Relaxed structures: R-3m CuGaO2(01-12) on Pm-3m BaSnO3(100)

2 cells of CuGaO2(01-12) on 2 of BaSnO3(100), with [01-1-1] along [011]; the film is strained by −1.5% and −2.4% in the plane and +2.2% along its normal. The learned potential PET-MAD placed the film on the substrate, for up to three pairs of terminations. DFT then relaxed up to 6 Å on each side of the interface, with the rest of the substrate held and the rest of the film rigid, and the same atoms of each slab alone.

The interface (10 Ba, 18 Cu, 18 Ga, 66 O and 10 Sn atoms), relaxed in r2SCAN+rVV10:
122
Lattice="4.1233 4.1233 0 -4.1233 4.1233 0 0 0 56" pbc="T T F"
O 2.059 2.06 7.194
O 2.059 6.183 7.194
Ba -4.122 4.122 7.318
Ba 0.001 4.122 7.318
Sn -2.063 6.183 9.233
Sn 2.061 6.183 9.233
O 0 2.06 9.254
O -2.061 4.122 9.254
O 2.062 4.122 9.254
O 0 6.183 9.254
O -2.063 2.062 11.303
O 2.061 2.062 11.303
Ba -0.003 4.12 11.332
Ba 4.121 4.12 11.332
Sn -2.062 2.062 13.367
O 0 2.062 13.367
Sn 2.062 2.062 13.367
O -2.062 4.123 13.367
O 2.062 4.123 13.367
O 0 6.185 13.367
Ba 0 0 15.428
O -2.062 2.062 15.428
O 2.062 2.062 15.428
Ba 0 4.123 15.428
Sn -2.062 2.062 17.49
O 0 2.062 17.49
Sn 2.062 2.062 17.49
O -2.062 4.123 17.49
O 2.062 4.123 17.49
O 0 6.185 17.49
Ba 0 0 19.552
O -2.062 2.062 19.552
O 2.062 2.062 19.552
Ba 0 4.123 19.552
O 2.06 4.121 21.532
O -0.002 6.184 21.532
Sn 2.072 2.072 21.627
Sn 2.047 6.17 21.604
O -0.003 2.058 21.688
O -2.065 4.12 21.688
O 2.228 2.227 23.703
Ba -0.004 4.119 23.668
Ba 4.117 4.117 23.671
O 1.881 6.004 23.667
O -0.01 2.063 25.37
O -2.06 4.113 25.37
Sn 1.994 1.994 25.748
Sn -2.02 2.103 25.661
O 2.014 4.09 26.131
O -0.033 6.137 26.131
O -1.902 2.221 27.689
O -3.975 4.271 27.764
Ga 2.422 4.436 28.078
Ga 0.314 6.545 28.078
Cu -2.784 5.462 28.312
Cu -0.695 3.427 28.351
O 0.559 4.682 28.716
O -1.546 6.7 28.711
O 2.767 4.827 30.097
O 0.704 6.889 30.097
Ga 0.916 5.039 30.638
Cu -0.134 1.932 30.677
Ga 2.987 2.986 30.662
Cu -2.19 3.988 30.677
O 1.105 3.162 31.228
O -0.961 5.228 31.228
O 3.344 3.344 32.593
O 1.282 5.405 32.588
Cu 0.449 0.449 33.151
Cu -1.613 2.51 33.151
Ga 1.48 3.541 33.151
Ga -0.581 5.602 33.151
O -0.386 3.732 33.715
O -2.447 5.793 33.715
O 1.807 3.876 35.098
O -0.254 5.938 35.098
Ga -0.056 4.066 35.662
Cu 3.036 5.097 35.662
Ga -2.118 6.127 35.662
Cu 0.974 7.158 35.662
O 0.14 2.195 36.227
O -1.922 4.257 36.227
O 2.333 2.339 37.609
O 0.271 4.401 37.609
Ga 0.469 2.529 38.173
Cu 3.561 3.56 38.173
Ga -1.593 4.591 38.173
Cu 1.499 5.622 38.173
O -1.397 2.72 38.738
O -3.459 4.782 38.738
O 0.796 2.865 40.12
O -1.266 4.926 40.12
Ga -1.068 3.054 40.684
Cu 2.024 4.085 40.684
Ga -3.129 5.116 40.684
Cu -0.037 6.147 40.684
O -0.872 1.184 41.249
O -2.934 3.245 41.249
O 1.321 1.328 42.631
O -0.741 3.39 42.631
Ga -0.543 1.518 43.195
Cu 2.549 2.549 43.195
Ga -2.604 3.579 43.195
Cu 0.488 4.61 43.195
O 1.715 5.832 43.76
O -0.347 7.894 43.76
O -0.17 1.888 45.114
O -2.231 3.95 45.114
Ga -2.014 2.105 45.709
Cu 1.064 3.117 45.651
Ga -4.075 4.167 45.709
Cu -0.998 5.179 45.651
O 2.292 4.349 46.209
O 0.231 6.41 46.209
O -1.693 2.424 47.687
O -3.755 4.486 47.687
Cu -0.426 3.689 48.147
Ga 2.524 4.579 48.127
Cu -2.488 5.751 48.147
Ga 0.462 6.641 48.127
O 0.798 4.916 48.781
O -1.263 6.978 48.781

The strained slab of R-3m CuGaO2(01-12) alone (18 Cu, 18 Ga and 36 O atoms), relaxed in r2SCAN+rVV10:
72
Lattice="4.1233 4.1233 0 -4.1233 4.1233 0 0 0 34.56" pbc="T T F"
O 0.119 0.12 6.681
O -1.942 2.182 6.681
Cu 1.342 1.343 7.309
Cu -0.719 3.405 7.309
Ga 2.514 4.576 7.326
Ga 0.452 6.638 7.326
O 2.606 2.607 7.763
O 0.544 4.668 7.763
O 2.75 4.812 9.237
O 0.688 6.873 9.237
Ga 2.932 2.932 9.746
Ga 0.87 4.994 9.746
Cu -0.146 1.915 9.804
Cu -2.208 3.977 9.804
O 1.085 3.147 10.333
O -0.976 5.209 10.333
O 3.327 3.328 11.685
O 1.265 5.39 11.685
Cu 0.436 0.437 12.26
Cu -1.626 2.498 12.26
Ga 1.467 3.529 12.26
Ga -0.595 5.59 12.26
O -0.399 3.72 12.824
O -2.461 5.782 12.824
O 1.794 3.864 14.206
O -0.267 5.926 14.206
Ga 1.992 1.992 14.771
Ga -0.07 4.054 14.771
Cu 3.023 5.085 14.771
Cu 0.961 7.147 14.771
O 0.126 2.183 15.335
O -1.935 4.245 15.335
O 2.319 2.328 16.718
O 0.258 4.389 16.718
Ga 0.455 2.517 17.282
Cu 3.548 3.548 17.282
Ga -1.606 4.579 17.282
Cu 1.486 5.61 17.282
O -1.41 2.708 17.846
O -3.472 4.77 17.846
O 0.783 2.853 19.229
O -1.279 4.914 19.229
Ga 0.981 0.981 19.793
Ga -1.081 3.042 19.793
Cu 2.011 4.074 19.793
Cu -0.051 6.135 19.793
O -0.885 1.172 20.358
O -2.947 3.234 20.358
O 1.308 1.316 21.74
O -0.754 3.378 21.74
Ga -0.556 1.506 22.304
Cu 2.536 2.537 22.304
Ga -2.618 3.567 22.304
Cu 0.474 4.599 22.304
O 1.701 5.82 22.868
O -0.36 7.882 22.868
O -0.183 1.876 24.223
O -2.244 3.938 24.223
Ga -2.027 2.094 24.818
Cu 1.051 3.105 24.76
Ga -4.089 4.155 24.818
Cu -1.011 5.167 24.76
O 2.279 4.337 25.318
O 0.217 6.399 25.318
O -1.706 2.413 26.796
O -3.768 4.474 26.796
Ga 2.51 4.567 27.235
Ga 0.449 6.629 27.235
Cu -0.439 3.677 27.256
Cu -2.501 5.739 27.256
O 0.785 4.904 27.89
O -1.277 6.966 27.89

The interface (10 Ba, 18 Cu, 18 Ga, 66 O and 10 Sn atoms), relaxed in r2SCAN+rVV10:
122
Lattice="4.1233 4.1233 0 -4.1233 4.1233 0 0 0 56" pbc="T T F"
O -0.001 2.059 7.118
Sn 2.06 2.06 7.136
O -2.059 4.122 7.118
O 2.064 4.122 7.118
O -0.001 6.182 7.118
Sn 2.06 6.184 7.136
Ba -0.002 4.12 9.109
Ba -0.002 8.243 9.109
O -2.062 6.184 9.162
O 2.062 6.184 9.162
O 0.001 2.061 11.218
O -2.059 4.122 11.219
O 2.064 4.122 11.219
Sn -2.061 6.183 11.224
O 0.001 6.184 11.218
Sn 2.062 6.183 11.224
Ba 0 0 13.279
O -2.062 2.062 13.279
O 2.062 2.062 13.279
Ba 0 4.123 13.279
Sn -2.062 2.062 15.341
O 0 2.062 15.341
Sn 2.062 2.062 15.341
O -2.062 4.123 15.341
O 2.062 4.123 15.341
O 0 6.185 15.341
Ba 0 0 17.402
O -2.062 2.062 17.402
O 2.062 2.062 17.402
Ba 0 4.123 17.402
Sn -2.062 2.062 19.464
O 0 2.062 19.464
Sn 2.062 2.062 19.464
O -2.062 4.123 19.464
O 2.062 4.123 19.464
O 0 6.185 19.464
Ba 0.001 0.001 21.497
O 2.026 2.027 21.548
O -2.025 2.099 21.512
Ba -0.004 4.12 21.51
O 2.057 4.152 23.502
O 0.028 6.183 23.502
Sn 2.068 2.069 23.605
Sn 2.047 6.171 23.588
O -0.036 2.049 23.657
O -2.074 4.088 23.656
Ba 4.096 4.096 25.481
O 2.199 2.2 25.564
Ba -0.028 4.096 25.59
O 1.905 6.029 25.889
O 0.028 2.066 27.659
O -2.059 4.152 27.659
Ga -1.898 2.227 27.809
Cu 1.28 3.219 28.387
Cu -0.906 5.405 28.387
Ga 0.392 0.394 28.453
O 2.517 4.545 28.697
O 0.42 6.642 28.697
O -1.489 2.637 30.161
O 0.603 0.605 30.285
Cu -0.269 3.857 30.721
Ga 2.816 4.941 30.701
Ga 0.816 6.941 30.701
Cu 1.836 1.838 30.805
O 3.071 3.073 31.275
O 0.962 5.087 31.29
O -0.911 1.162 32.658
O -2.964 3.215 32.658
Cu 0.326 2.39 33.216
Ga 3.419 3.42 33.216
Cu -1.736 4.451 33.216
Ga 1.357 5.482 33.216
O 1.553 3.611 33.781
O -0.509 5.673 33.781
O 3.746 3.756 35.163
O 1.684 5.817 35.163
Cu 0.851 0.853 35.727
Cu -1.211 2.915 35.727
Ga 1.882 3.945 35.727
Ga -0.179 6.007 35.727
O 0.016 4.136 36.292
O -2.045 6.198 36.292
O 2.209 4.281 37.674
O 0.148 6.342 37.674
Cu -0.685 1.378 38.238
Ga 2.407 2.409 38.238
Cu -2.747 3.44 38.238
Ga 0.346 4.47 38.238
O 0.541 2.6 38.803
O -1.52 4.662 38.803
O 2.734 2.744 40.185
O 0.673 4.806 40.185
Ga 0.871 2.934 40.749
Cu 3.963 3.965 40.749
Ga -1.191 4.995 40.749
Cu 1.901 6.027 40.749
O -0.995 3.125 41.314
O -3.057 5.187 41.314
O 1.198 3.269 42.696
O -0.864 5.331 42.696
Ga 1.396 1.397 43.261
Ga -0.666 3.459 43.261
Cu 2.426 4.49 43.26
Cu 0.365 6.552 43.26
O -0.47 1.588 43.825
O -2.532 3.65 43.825
O -0.293 3.829 45.179
O -2.354 5.891 45.179
Cu 0.941 5.058 45.717
Cu -1.121 7.12 45.717
Ga -0.075 1.985 45.775
Ga -2.137 4.047 45.775
O -1.954 2.167 46.274
O -4.016 4.228 46.274
O 0.246 2.304 47.752
O -1.816 4.366 47.752
Ga -1.723 2.397 48.192
Cu 1.512 3.569 48.212
Ga -3.784 4.459 48.192
Cu -0.549 5.63 48.212
O 2.737 4.796 48.847
O 0.675 6.857 48.847
